Relaxed crystal structures

AcPt4Hg (F-43m), relaxed in revTPSS:
{"group": "F-43m", "cell": {"a": 7.702}, "sites": [["Ac", "4a", 0, 0, 0], ["Pt", "16e", 0.6242, 0.6242, 0.6242], ["Hg", "4c", 0.25, 0.25, 0.25]]}
